Relaxed structures: amorphous C57H43 at 1.825 g/cm³

A learned potential made each cell by melting and quenching, and DFT then relaxed it at 0 K.

A cell of the glass, at a fixed density (C82H62), relaxed in r2SCAN+rVV10:
144
Lattice="9.8409 0 0 0 9.8409 0 0 0 9.8409" pbc="T T T"
H 7.682 9.294 0.184
C 9.142 1.034 0.312
H 4.714 4.929 0.369
H 0.53 9.164 0.441
C 5.138 8.32 0.638
H 9.01 5.977 0.732
C 6.963 6.61 0.72
C 7.865 0.337 0.798
C 6.587 1.117 0.834
C 4.065 2.397 0.905
C 2.751 2.939 0.941
H 1.148 7.636 0.975
H 2.531 9.262 0.991
H 9.68 1.463 1.156
H 1.081 5.891 1.207
H 4.474 8.934 1.227
C 8.269 6.53 1.285
C 6.066 7.53 1.316
H 7.383 3.055 1.491
H 9.398 3.065 1.495
C 1.225 6.849 1.706
H 3.383 6.509 1.849
H 8.058 9.78 1.792
C 5.825 1.067 1.968
C 2.289 9.415 2.044
C 4.643 1.787 2.055
C 2.155 3.201 2.133
H 1.202 9.534 2.109
C 9.59 3.792 2.265
H 2.709 0.514 2.365
C 7.179 3.542 2.427
C 2.539 6.882 2.444
C 1.024 4.033 2.535
H 6.184 3.953 2.464
C 8.64 7.083 2.455
H 6.146 0.502 2.831
H 6.458 5.547 2.752
C 0.246 7.07 2.822
C 6.17 7.61 2.822
C 2.766 8.3 2.907
H 9.239 1.577 3.008
C 8.402 4.163 3.028
C 2.747 2.624 3.224
C 5.744 6.22 3.193
H 0.459 8.073 3.218
H 5.533 8.393 3.225
C 3.958 1.946 3.256
C 7.613 7.785 3.308
H 7.889 8.838 3.416
H 7.78 0.82 3.572
H 8.368 5.077 3.601
C 7.746 2.955 3.672
H 4.739 4.512 3.717
C 1.383 4.858 3.712
C 2.315 6.076 3.719
C 8.461 1.647 3.771
C 4.73 5.604 3.792
C 0.79 6.211 3.981
H 0.327 9.711 4.037
C 3.305 8.554 4.123
H 7.581 7.405 4.331
H 3.463 9.588 4.394
C 2.25 2.791 4.529
C 4.251 1.644 4.626
H 7.184 3.24 4.552
C 3.573 6.116 4.625
H 6.376 1.487 4.71
C 1.705 3.995 4.861
H 9.038 7.188 4.917
C 3.812 7.57 5.006
C 9.805 0.037 5.058
C 9.112 1.382 5.107
C 9.826 6.496 5.132
C 5.523 1.287 5.342
C 3.156 2.058 5.341
H 9.064 9.104 5.258
H 9.811 2.187 5.353
H 1.981 0.405 5.528
H 4.077 4.224 5.481
H 6.494 4.778 5.528
H 5.546 0.212 5.551
C 3.533 5.105 5.84
H 8.366 1.342 5.901
C 1.133 9.765 5.994
C 2.109 4.526 6.187
C 4.487 7.889 6.187
H 1.394 8.729 6.187
H 8.03 4.953 6.354
C 0.081 6.173 6.414
H 7.588 2.826 6.479
C 6.959 5.114 6.46
H 3.472 9.729 6.464
C 5.59 2.143 6.598
H 2.434 7.283 6.555
C 3.166 2.337 6.694
C 6.614 6.534 6.663
C 5.236 6.732 6.705
H 0.955 0.429 6.944
C 7.716 7.449 6.937
C 4.131 9.029 6.948
H 6.447 9.171 6.866
C 6.628 2.926 6.968
C 1.297 5.528 6.996
C 4.31 5.611 7.009
C 2.21 3.345 7.177
C 9.083 7.051 7.248
C 7.409 8.79 7.163
C 4.364 2.429 7.277
H 1.18 2.972 7.288
C 2.165 6.671 7.397
C 6.442 4.273 7.642
H 0.975 5.026 7.906
C 8.261 9.604 7.86
H 7.968 0.786 8.043
H 8.974 3.749 8.065
C 4.987 4.656 8.059
C 0.021 7.828 8.108
C 4.31 9.205 8.304
C 4.292 3.332 8.433
C 2.802 3.744 8.514
C 1.467 7.41 8.491
C 9.397 9.09 8.463
H 5.883 7.829 8.598
H 2.777 4.819 8.688
H 3.728 0.155 8.776
H 6.79 2.061 8.783
C 7.256 4.772 8.815
H 2.024 8.291 8.81
C 8.678 4.4 8.894
H 9.325 5.278 8.879
C 5.137 8.421 9.107
H 1.165 0.487 9.157
H 1.633 2.13 9.231
C 5.095 5.481 9.337
H 4.492 6.378 9.26
H 1.408 6.722 9.332
C 0.233 0.03 9.515
H 8.92 1.854 9.465
C 6.554 5.695 9.544
C 6.132 1.934 9.623
C 4.882 2.556 9.611
C 1.979 3.113 9.567
H 1.082 3.707 9.76
H 8.883 3.877 9.826

A cell of the glass, at a fixed density (C82H62), relaxed in r2SCAN+rVV10:
144
Lattice="9.8409 0 0 0 9.8409 0 0 0 9.8409" pbc="T T T"
C 9.467 4.865 0.039
C 0.151 0.753 0.055
C 5.362 1.87 0.145
H 5.222 0.799 0.248
C 2.287 8.431 0.226
C -0.001 9.27 0.262
H 7.488 2.013 0.391
C 4.056 2.582 0.398
C 9.178 7.139 0.409
C 1.778 4.076 0.688
C 6.583 2.347 0.913
C 0.715 4.906 0.893
H 3.121 8.248 0.925
C 6.566 3.819 1.044
C 4.139 3.894 0.957
H 5.881 7.499 0.953
H 7.505 4.343 1.142
C 5.417 4.505 1.084
C 1.032 8.627 1.129
C 0.626 1.475 1.183
C 2.963 4.564 1.222
H 5.413 5.574 1.191
H 0.298 2.503 1.262
C 0.352 7.3 1.474
H 6.006 9.808 1.664
C 1.087 6.02 1.809
H 3.326 6.666 1.775
H 6.647 1.91 1.913
H 7.29 7.966 1.88
H 3.63 0.378 2.049
C 2.668 5.817 1.966
C 6.319 7.471 1.951
H 6.496 6.439 2.224
C 1.218 0.958 2.293
H 9.618 7.563 2.37
C 1.459 9.405 2.352
H 4.523 1.721 2.732
H 8.327 5.112 2.744
H 4.392 7.955 2.727
C 5.618 9.69 2.677
C 4.329 0.651 2.835
C 5.439 8.196 2.943
H 1.43 2.913 3.114
H 8.93 3.357 3.083
H 8.113 6.788 3.154
H 8.287 9.727 3.207
H 6.38 0.262 3.333
H 6.723 4.072 3.331
H 4.948 5.215 3.323
C 1.011 5.667 3.264
C 2.343 5.512 3.392
H 1.895 7.636 3.358
C 2.044 8.704 3.36
C 1.274 1.889 3.459
C 8.379 5.826 3.562
C 8.735 2.527 3.757
C 6.436 3.267 3.989
C 4.439 4.559 4.019
H 2.074 1.619 4.131
C 9.785 1.734 4.106
C 3.819 0.324 4.189
C 9.749 5.898 4.191
H 8.915 8.396 4.193
C 8.53 9.414 4.222
C 7.425 2.374 4.265
C 3.125 4.827 4.323
H 7.62 5.568 4.3
C 5.1 3.393 4.425
C 5.7 7.765 4.391
C 2.882 9.198 4.418
H 0.034 6.961 4.452
H 6.741 7.496 4.556
H 5.09 6.898 4.659
C 9.549 0.488 4.831
H 7.607 9.366 4.808
H 7.259 1.561 4.957
H 2.02 6.713 5.008
C 4.298 2.473 5.149
H 5.448 8.548 5.102
H 5.631 0.769 5.245
C 2.387 4.031 5.243
C 4.559 1.002 5.317
C 3.043 2.824 5.536
C 0.004 5.14 5.514
H 8.923 4.555 5.592
C 1.08 4.135 5.661
C 2.833 8.524 5.712
C 0.381 0.07 5.917
C 2.056 7.279 5.928
H 2.436 2.08 6.027
H 6.797 4.293 6.032
H 8.524 2.788 6.268
H 0.76 3.289 6.267
H 1.161 0.664 6.38
C 0.653 7.449 6.403
C 9.827 8.61 6.449
C 4.018 0.553 6.617
H 5.945 5.719 6.557
H 2.596 6.622 6.618
C 9.739 6.186 6.665
H 8.77 8.52 6.698
C 3.507 9.07 6.737
H 8.687 6.454 6.762
C 6.324 4.764 6.892
H 5.734 7.481 6.87
H 6.99 2.37 6.977
H 5.455 4.136 7.13
C 8.037 2.568 7.231
H 2.493 3.393 7.398
H 4.133 2.369 7.649
H 0.194 5.718 7.604
C 3.822 1.338 7.689
H 8.114 0.438 7.759
C 8.612 1.379 7.886
H 1.73 4.833 8.045
C 7.307 4.83 8.019
C 5.689 7.456 7.968
H 5.614 9.641 7.997
C 8.156 3.759 8.13
C 3.673 8.623 8.127
C 2.401 4.011 8.266
C 5.148 8.773 8.448
H 3.375 4.391 8.544
C 4.597 6.519 8.452
C 3.452 7.2 8.496
H 1.334 7.343 8.482
C 7.029 7.27 8.555
C 9.632 1.538 8.762
H 4.791 5.508 8.768
C 7.593 6.004 8.784
H 7.252 9.367 8.766
C 3.054 0.929 8.863
H 5.596 2.019 8.923
C 0.42 2.817 8.913
C 9.314 3.826 8.947
C 7.702 8.408 8.931
C 2.84 9.451 9.074
C 2.158 7.159 9.176
C 1.808 3.127 9.412
H 5.273 8.817 9.533
C 2.881 2.112 9.699
C 8.635 5.982 9.739
H 1.976 6.248 9.708
C 8.895 8.343 9.652

A cell of the glass, at a fixed density (C82H62), relaxed in r2SCAN+rVV10:
144
Lattice="9.8409 0 0 0 9.8409 0 0 0 9.8409" pbc="T T T"
H 7.279 7.116 0.179
C 4.001 3.941 0.328
H 8.826 0.532 0.448
H 0.801 7.851 0.426
H 1.224 9.839 0.391
C 7.109 2.973 0.547
C 7.318 8.155 0.512
C 3.608 6.464 0.582
C 4.012 1.449 0.725
H 6.939 1.9 0.665
C 9.731 7.338 0.731
H 8.487 5.027 0.803
H 0.809 4.83 0.893
C 3.515 5.149 0.897
C 3.884 2.824 1.14
C 4.904 9.04 1.05
H 3.012 7.112 1.214
C 8.668 8.346 1.256
C 9.157 9.808 1.322
C 0.83 0.169 1.385
C 4.801 0.614 1.41
H 1.514 3.334 1.415
C 6.141 8.309 1.434
H 9.612 3.519 1.501
H 6.819 4.809 1.51
H 1.02 1.227 1.577
C 0.716 4.05 1.639
H 0.159 6.671 1.553
H 4.124 8.561 1.646
C 6.92 3.742 1.687
H 2.898 4.962 1.751
H 2.397 8.599 1.768
H 8.678 0.44 2.181
H 5.322 0.932 2.304
H 8.459 8.033 2.285
C 1.648 9.131 2.35
C 6.035 7.434 2.38
H 5.234 5.609 2.525
C 3.722 3.01 2.61
H 2.213 6.214 2.771
H 1.008 8.34 2.765
H 2.685 2.904 2.911
H 4.056 3.984 2.951
C 0.86 4.536 3.037
C 5.886 6.331 3.022
H 7.51 1.382 3.064
C 6.824 3.399 3.121
H 4.279 2.251 3.162
H 1.31 1.806 3.273
H 4.15 8.767 3.419
C 2.33 0.005 3.469
C 1.764 5.512 3.462
C 7.218 2.231 3.681
H 9.139 3.294 3.736
H 7.756 5.832 3.755
C 3.561 9.535 3.908
C 0.13 3.916 4.028
H 9.78 9.46 3.96
C 1.538 1.097 4.074
H 9.263 1.266 4.15
C 6.718 5.811 4.127
C 6.359 4.354 4.234
H 6.065 9.719 4.201
H 5.278 4.244 4.373
H 7.986 8.039 4.375
C 0.161 0.548 4.486
H 3.256 7.396 4.486
H 2.645 2.801 4.772
C 2.22 5.54 4.781
H 1.041 8.067 4.814
H 9.424 6.148 4.902
C 4.215 0.417 4.963
C 5.565 0.435 5.001
C 3.325 6.467 5.044
C 2.227 1.88 5.175
C 7.326 2.057 5.155
H 6.792 3.983 5.158
C 0.344 4.16 5.387
C 7.944 7.597 5.381
C 6.785 6.593 5.453
H 5.285 8.173 5.602
C 9.267 6.869 5.7
C 6.453 1.245 5.807
C 1.54 4.802 5.776
C 0.674 7.773 5.796
C 9.776 0.336 5.929
C 3.332 1.151 5.897
H 1.484 2.194 5.898
C 4.367 6.281 5.858
C 8.463 2.497 5.967
C 5.508 7.221 6.075
H 7.778 8.425 6.074
H 7.079 5.829 6.177
C 9.063 3.814 6.256
H 4.455 5.31 6.323
H 1.477 7.208 6.261
H 3.904 1.884 6.458
H 2.924 0.425 6.611
C 8.968 1.218 6.556
C 0.36 8.972 6.633
H 6.751 3.325 7
H 3.035 3.986 6.958
C 2.181 4.666 7.115
C 9.13 6.192 7.053
C 8.709 4.787 7.241
C 6.689 1.223 7.338
H 2.658 5.623 7.362
C 8.068 0.662 7.521
H 5.917 4.846 7.476
C 5.872 7.477 7.612
H 1.451 2.145 7.73
H 6.944 7.272 7.66
C 6.566 2.691 7.869
C 9.469 8.547 7.95
C 5.586 0.448 7.957
C 1.001 9.231 8.005
C 9.319 7.054 8.116
H 9.706 2.718 8.174
C 8.245 9.363 8.227
H 0.879 0.434 8.26
C 5.151 2.708 8.339
C 5.293 5.081 8.324
H 2.372 7.574 8.346
C 4.689 1.363 8.437
C 0.918 2.795 8.421
C 1.461 4.202 8.359
C 5.726 8.861 8.431
C 5.183 6.469 8.525
C 2.263 8.651 8.465
C 8.178 4.462 8.602
H 0.701 4.919 8.623
H 2.615 1.534 8.927
C 4.706 3.925 8.893
C 7.386 3.362 8.992
C 3.299 9.314 9.03
H 2.198 4.298 9.144
C 3.485 0.964 9.214
C 7.103 9.081 9.187
H 1.013 2.382 9.43
C 9.254 6.527 9.428
C 4.556 8.59 9.443
C 4.413 7.099 9.468
C 8.638 5.332 9.625
H 6.95 0.206 9.689

A cell of the glass, at a fixed density (C82H62), relaxed in r2SCAN+rVV10:
144
Lattice="9.8409 0 0 0 9.8409 0 0 0 9.8409" pbc="T T T"
C 6.201 1.61 0.242
C 1.364 1.755 0.246
H 5.625 2.529 0.217
H 8.87 6.311 0.227
C 3.205 7.823 0.199
C 1.976 8.508 0.21
H 7.782 2.988 0.327
C 6.076 6.417 0.342
C 2.025 2.958 0.383
H 8.348 1.36 0.493
C 8.572 5.328 0.561
C 7.114 5.372 0.906
H 0.682 5.032 1.141
C 9.502 8.893 1.144
C 3.611 6.987 1.246
C 1.043 8.248 1.227
H 6.125 1.283 1.271
C 4.944 6.433 1.334
H 6.527 8.759 1.288
H 4.585 9.236 1.338
C 0.716 1.46 1.487
C 9.559 4.935 1.623
H 8.656 2.989 1.694
C 2.045 3.389 1.83
H 4.186 3.426 1.783
C 0.07 0.333 1.874
H 1.998 4.467 1.942
H 8.309 7.223 1.972
C 8.455 8.285 2.148
H 7.282 0.23 2.162
C 7.095 8.991 2.185
H 4.749 0.839 2.276
H 3.472 1.884 2.258
C 9.345 3.578 2.284
C 2.689 6.792 2.344
C 4.302 9.693 2.277
H 3.214 9.784 2.296
C 0.822 2.67 2.42
C 3.389 2.952 2.361
C 6.696 5.18 2.381
H 9.573 5.688 2.407
C 1.418 7.502 2.392
C 5.366 5.761 2.473
H 5.941 2.661 3.188
C 9.652 0.115 3.28
H 3.544 3.21 3.402
C 3.115 5.98 3.402
C 6.257 8.664 3.411
C 4.818 8.945 3.447
C 7.406 4.811 3.516
C 4.466 5.522 3.52
C 0.515 7.56 3.478
C 9.174 8.531 3.451
C 8.615 3.888 3.588
C 1.016 2.179 3.83
H 6.694 1.21 3.909
H 2.043 1.805 3.952
C 5.975 2.013 4.062
H 8.249 2.966 4.052
C 0.105 1.047 4.206
H 4.996 1.584 4.262
H 9.313 4.318 4.31
H 2.936 9.018 4.284
H 0.91 3.023 4.508
C 2.406 5.512 4.539
C 0.22 6.625 4.514
C 6.882 8.237 4.507
C 3.961 8.692 4.462
C 8.325 8.138 4.642
C 4.655 4.881 4.764
H 6.271 2.608 4.919
C 7.031 5.171 4.971
C 8.807 6.783 5.041
C 1.182 5.749 5.094
H 3.029 3.618 5.158
H 8.251 0.68 5.347
C 3.321 4.68 5.334
H 6.352 8.003 5.41
C 9.249 1.08 5.513
H 4.819 7.072 5.526
H 8.575 8.779 5.493
C 5.768 4.822 5.596
H 0.97 8.611 5.62
H 5.878 0.198 5.714
H 9.091 2.137 5.722
C 4.16 7.914 5.723
H 2.839 0.771 5.774
C 7.863 5.912 5.77
H 3.197 7.471 5.986
H 1.268 2.759 6.107
H 3.759 2.195 6.258
H 7.263 1.875 6.382
C 0.947 5.424 6.459
C 2.971 1.505 6.57
C 0.907 9.119 6.576
C 5.561 9.83 6.727
C 9.829 0.428 6.774
C 3.222 4.833 6.774
C 1.714 2.238 6.948
H 9.817 5.604 6.884
H 8.89 7.645 6.854
C 5.62 4.683 7.023
C 4.681 8.658 6.964
H 9.323 3.262 7.171
C 7.624 6.133 7.244
H 8.966 0.031 7.338
C 1.978 5.101 7.309
H 3.358 0.986 7.442
C 7.086 1.688 7.428
H 2.009 3.017 7.631
C 4.314 4.477 7.557
H 2.13 7.739 7.599
H 5.207 7.926 7.602
C 1.575 8.668 7.641
H 3.825 8.992 7.554
C 6.005 0.783 7.718
C 0.614 1.483 7.674
C 8.342 7.204 7.683
C 9.361 2.567 8.018
H 7.468 4.156 7.954
C 6.794 5.029 7.967
C 7.991 2.061 8.349
C 3.901 3.737 8.747
C 1.834 5.014 8.785
C 1.203 0.853 8.934
H 9.744 3.143 8.86
C 8.98 7.704 8.891
C 1.582 9.38 8.912
H 4.496 2.871 8.988
H 0.086 7.18 9.04
C 5.587 0.58 9.142
H 0.786 4.931 9.059
H 4.489 0.607 9.217
H 2.225 5.94 9.239
H 3.904 8.011 9.235
C 2.667 3.852 9.272
H 5.852 9.399 9.448
H 8.713 4.675 9.536
C 6.255 5.135 9.454
H 7.912 9.392 9.512
H 5.438 4.455 9.616
H 6.424 7.323 9.697
C 8.783 8.771 9.665
C 7.638 1.978 9.784

A cell of the glass, at a fixed density (C83H62), relaxed in r2SCAN+rVV10:
145
Lattice="9.8783 0 0 0 9.8783 0 0 0 9.8783" pbc="T T T"
C 0.169 1.162 0.122
C 5.266 5.681 0.106
H 1.023 1.83 0.193
H 3.372 1.899 0.337
H 3.442 4.551 0.257
H 4.253 8.178 0.285
C 9.845 7.254 0.447
C 0.565 9.649 0.375
H 4.342 0.494 0.626
C 2.43 4.379 0.572
C 9.303 4.964 0.676
H 9.324 1.493 0.866
H 8.329 4.505 0.903
C 1.96 9.525 0.904
H 7.1 7.434 0.99
C 6.791 8.48 1
H 8.074 0.305 1.183
C 3.787 1.289 1.152
C 3.73 7.796 1.159
C 5.61 2.913 1.277
C 5.238 5.898 1.44
C 2.468 8.241 1.425
H 9.841 2.935 1.514
H 5.801 8.511 1.45
C 0.589 6.812 1.668
H 6.39 3.425 1.834
C 7.707 9.342 1.752
C 2.637 0.643 1.869
C 4.779 2.082 1.927
C 2.291 4.244 2.021
C 0.036 5.456 2.003
C 4.323 6.817 1.966
H 5.859 5.323 2.122
H 2.634 3.218 2.248
C 1.68 7.374 2.273
H 9.653 0.752 2.45
H 7.973 6.163 2.374
H 7.463 1.776 2.503
H 3.037 4.86 2.506
C 0.128 3.155 2.586
C 0.925 4.41 2.64
H 0.74 2.323 2.933
C 8.758 5.668 2.947
H 6.358 7.329 2.916
C 8.143 9.322 3.027
C 2.491 0.737 3.204
C 9.031 0.637 3.333
C 8.735 3.209 3.314
C 4.89 1.767 3.386
C 8.092 1.874 3.402
C 3.835 6.68 3.358
C 2.34 6.808 3.426
H 5.589 0.922 3.476
H 1.267 8.913 3.523
C 8.163 4.461 3.611
H 1.047 4.637 3.694
H 9.052 6.39 3.699
H 4.149 5.715 3.765
C 6.91 7.346 3.841
H 5.35 2.604 3.918
H 4.277 7.438 4.023
C 3.592 1.332 4.106
C 7.804 8.35 4.059
H 4.356 9.247 4.098
C 1.541 9.812 4.081
H 7.392 1.787 4.221
H 2.236 3.07 4.273
C 7.094 4.786 4.435
C 0.151 0.489 4.487
C 1.656 6.439 4.533
H 0.618 6.727 4.59
C 6.646 6.215 4.787
H 0.291 1.491 4.916
C 2.902 2.448 4.862
H 5.56 6.147 4.911
C 3.89 9.86 4.875
H 6.599 4.008 5.008
H 2.514 8.272 5.176
C 2.482 9.351 5.234
C 8.493 8.461 5.337
H 5.785 8.178 5.424
H 3.237 5.338 5.485
C 2.17 5.535 5.505
C 9.422 9.491 5.553
H 9.506 5.707 5.693
H 6.691 1.254 5.826
H 9.36 3.965 5.823
H 8.401 1.709 5.92
H 4.963 4.25 6.064
C 2.961 2.66 6.184
C 7.165 6.565 6.154
C 4.569 9.58 6.208
C 1.415 4.728 6.289
C 9.78 4.86 6.307
C 8.154 7.531 6.38
C 5.328 8.465 6.361
C 7.468 1.685 6.468
H 1.165 1.58 6.66
H 7.184 2.713 6.68
C 9.695 0.015 6.84
C 2.322 9.644 6.773
C 3.931 1.884 6.996
C 2.11 3.622 6.964
H 2.995 7.606 7.124
C 3.707 0.387 7.213
C 1.128 0.615 7.168
C 4.957 4.132 7.153
H 1.258 7.796 7.15
C 6.208 6.331 7.258
H 7.031 4.428 7.431
C 5.418 7.449 7.418
C 2.196 8.269 7.448
C 4.949 2.636 7.485
H 4.032 4.611 7.487
C 7.565 0.859 7.711
C 9.173 5.002 7.669
C 8.701 7.509 7.748
C 6.111 4.888 7.792
C 8.611 9.87 7.805
H 9.599 2.928 7.852
H 3.963 0.113 8.243
H 1.225 0.84 8.218
H 4.698 7.522 8.224
C 2.109 3.404 8.293
C 8.927 6.207 8.331
C 9.172 3.721 8.464
H 2.212 8.32 8.538
C 8.933 8.651 8.543
C 5.768 2.251 8.642
H 2.724 2.561 8.588
C 6.708 1.285 8.787
H 8.174 3.399 8.774
H 9.527 1.313 9.065
C 6.058 4.655 9.313
H 4.507 6.175 9.392
C 1.526 4.055 9.467
H 4.353 3.397 9.579
C 0.145 4.062 9.631
C 5.424 3.248 9.707
H 7.072 4.654 9.709
C 9.176 6.208 9.742
C 9.769 8.568 9.74
H 7.022 1.071 9.804
H 6.7 8.794 9.836
H 2.519 9.713 9.844
